Relaxed surfaces of LiNb2O5 (Cmcm)

Miller indices refer to the conventional cell with roughly a = 3.9 Å, b = 10.0 Å, c = 10.6 Å. A slab's termination, or an adsorbate's site, needn't be the most stable one. Unless it was free, the lattice is the bulk crystal's, which may come from another functional.

A (100) slab (12 Li, 24 Nb and 60 O atoms), relaxed in r2SCAN:
96
Lattice="9.9022 0 0 0 10.4271 0 0 0 24.4804" pbc="T T F"
O 0.535 1.101 6.785
O 0.535 4.112 6.785
O 9.367 6.315 6.785
O 9.367 9.326 6.785
Li 1.663 2.607 6.934
Li 8.239 7.82 6.934
O 2.972 0.481 7.472
Nb 8.692 0.644 7.527
O 8.192 2.607 7.54
Nb 8.692 4.569 7.527
O 2.972 4.732 7.472
O 6.93 5.695 7.472
Nb 1.21 5.858 7.527
O 1.71 7.82 7.54
Nb 1.21 9.783 7.527
O 6.93 9.946 7.472
Li 6.674 2.607 8.993
Li 3.229 7.82 8.993
Nb 3.575 0.732 9.215
O 5.401 1.165 9.238
O 5.401 4.048 9.238
Nb 3.575 4.482 9.215
Nb 6.327 5.945 9.215
O 4.501 6.379 9.238
O 4.501 9.262 9.238
Nb 6.327 9.695 9.215
O 8.16 0.552 9.411
O 2.946 2.607 9.367
O 8.16 4.662 9.411
O 1.743 5.765 9.411
O 6.956 7.82 9.367
O 1.743 9.875 9.411
O 3.104 0.505 11.221
Li 1.787 2.607 11.212
O 3.104 4.709 11.221
O 6.798 5.718 11.221
Li 8.115 7.82 11.212
O 6.798 9.923 11.221
O 0.451 1.176 11.346
O 0.451 4.037 11.346
O 9.451 6.39 11.346
O 9.451 9.251 11.346
Nb 8.558 0.785 11.354
O 7.863 2.607 11.388
Nb 8.558 4.428 11.354
Nb 1.344 5.999 11.354
O 2.04 7.82 11.388
Nb 1.344 9.642 11.354
Nb 3.607 0.785 13.126
O 5.402 1.176 13.134
O 2.911 2.607 13.093
O 5.402 4.037 13.134
Nb 3.607 4.428 13.126
Nb 6.296 5.999 13.126
O 4.5 6.39 13.134
O 6.991 7.82 13.093
O 4.5 9.251 13.134
Nb 6.296 9.642 13.126
O 8.055 0.505 13.259
Li 6.738 2.607 13.268
O 8.055 4.709 13.259
O 1.847 5.718 13.259
Li 3.164 7.82 13.268
O 1.847 9.923 13.259
O 3.208 0.552 15.069
O 7.897 2.607 15.114
O 3.208 4.662 15.069
O 6.694 5.765 15.069
O 2.005 7.82 15.114
O 6.694 9.875 15.069
O 0.45 1.165 15.242
O 0.45 4.048 15.242
O 9.452 6.379 15.242
O 9.452 9.262 15.242
Nb 8.526 0.732 15.266
Nb 8.526 4.482 15.266
Nb 1.376 5.945 15.266
Nb 1.376 9.695 15.266
Li 1.722 2.607 15.487
Li 8.18 7.82 15.487
O 3.241 2.607 16.94
O 6.661 7.82 16.94
O 7.924 0.481 17.008
Nb 3.741 0.644 16.953
Nb 3.741 4.569 16.953
O 7.924 4.732 17.008
O 1.979 5.695 17.008
Nb 6.161 5.858 16.953
Nb 6.161 9.783 16.953
O 1.979 9.946 17.008
Li 6.614 2.607 17.547
Li 3.288 7.82 17.547
O 5.486 1.101 17.695
O 5.486 4.112 17.695
O 4.416 6.315 17.695
O 4.416 9.326 17.695

A (011) slab (6 Li, 12 Nb and 30 O atoms), relaxed in r2SCAN with the first 20 atoms held:
48
Lattice="3.8802 0 0 0 14.3798 0 0 0 26.1757" pbc="T T F"
Li 1.94 3.348 10.999
O 1.94 5.292 10.98
O 1.94 0.923 11.424
O 0 13.076 11.605
Nb 1.94 6.824 11.996
O 0 7.307 12.189
O 1.94 8.998 12.356
Nb 0 9.481 12.549
O 1.94 3.229 12.939
O 0 1.003 13.121
Li 0 12.957 13.546
Nb 1.94 1.17 13.614
O 0 11.013 13.565
O 1.94 5.984 13.775
O 1.94 13.73 14.36
Nb 1.94 4.165 14.521
Li 0 6.757 14.589
O 0 8.702 14.57
O 0 4.332 15.014
O 1.94 2.106 15.196
O 0 2.501 7.273
Li 0 0.783 7.736
O 0 5.728 8.181
Nb 0 3.676 8.632
O 1.94 3.775 8.804
Nb 1.94 5.932 9.009
O 0 14.207 9.3
O 1.94 11.887 9.514
O 1.94 7.566 9.914
Nb 0 12.159 10.034
O 0 2.646 10.322
Li 1.94 9.614 10.264
O 0 10.299 10.76
Nb 0 0.765 10.95
Nb 0 10.146 15.717
O 1.94 10.692 15.864
O 0 12.321 15.971
Nb 1.94 12.851 16.067
O 0 6.623 16.468
O 1.94 4.473 16.656
Li 1.94 1.721 17.245
Nb 0 4.386 17.222
O 1.94 14.131 17.246
O 0 9.253 17.323
O 0 2.667 17.664
Nb 0 7.378 18.08
O 1.94 7.557 18.53
O 0 5.441 18.742

A (001) slab (6 Li, 12 Nb and 30 O atoms), relaxed in r2SCAN with the first 18 atoms held:
48
Lattice="7.6412 0 0 -1.2251 7.5424 0 0 0 23.7845" pbc="T T F"
O 4.406 2.186 9.758
O 1.451 4.7 9.758
O 6.137 7.214 9.758
Li 3.548 1.176 11.181
O 1.342 1.578 11.181
Li 0.592 3.69 11.181
O 6.028 4.092 11.181
Li 5.278 6.204 11.181
O 3.073 6.606 11.181
O 4.406 2.186 12.604
O 1.451 4.7 12.604
O 6.137 7.214 12.604
Nb 0.881 1.036 13.015
Nb 5.567 3.55 13.015
Nb 2.612 6.064 13.015
O 2.665 0.139 13.232
O -0.29 2.653 13.232
O 4.396 5.167 13.232
O 0.317 0.371 7.495
O 5.003 2.887 7.494
O 2.045 5.401 7.495
O 2.096 2.462 7.677
O 6.779 4.975 7.68
O 3.824 7.492 7.677
Nb 3.801 1.474 8.191
Nb 0.846 3.988 8.192
Nb 5.531 6.503 8.192
Nb 1.011 1.189 9.057
Nb 5.696 3.702 9.057
Nb 2.741 6.217 9.057
O 2.622 0.088 9.38
O -0.335 2.6 9.378
O 4.35 5.114 9.378
O 2.049 2.409 14.304
O 6.735 4.923 14.303
O 3.78 7.437 14.304
Nb 3.8 1.473 14.617
Nb 0.844 3.987 14.617
Nb 5.53 6.501 14.617
O 0.289 0.341 15.013
O 4.976 2.855 15.013
O 2.02 5.368 15.013
O 3.232 0.805 16.193
Li 1.283 1.509 16.158
O 0.276 3.319 16.192
Li 5.968 4.022 16.159
O 4.962 5.833 16.192
Li 3.014 6.536 16.158
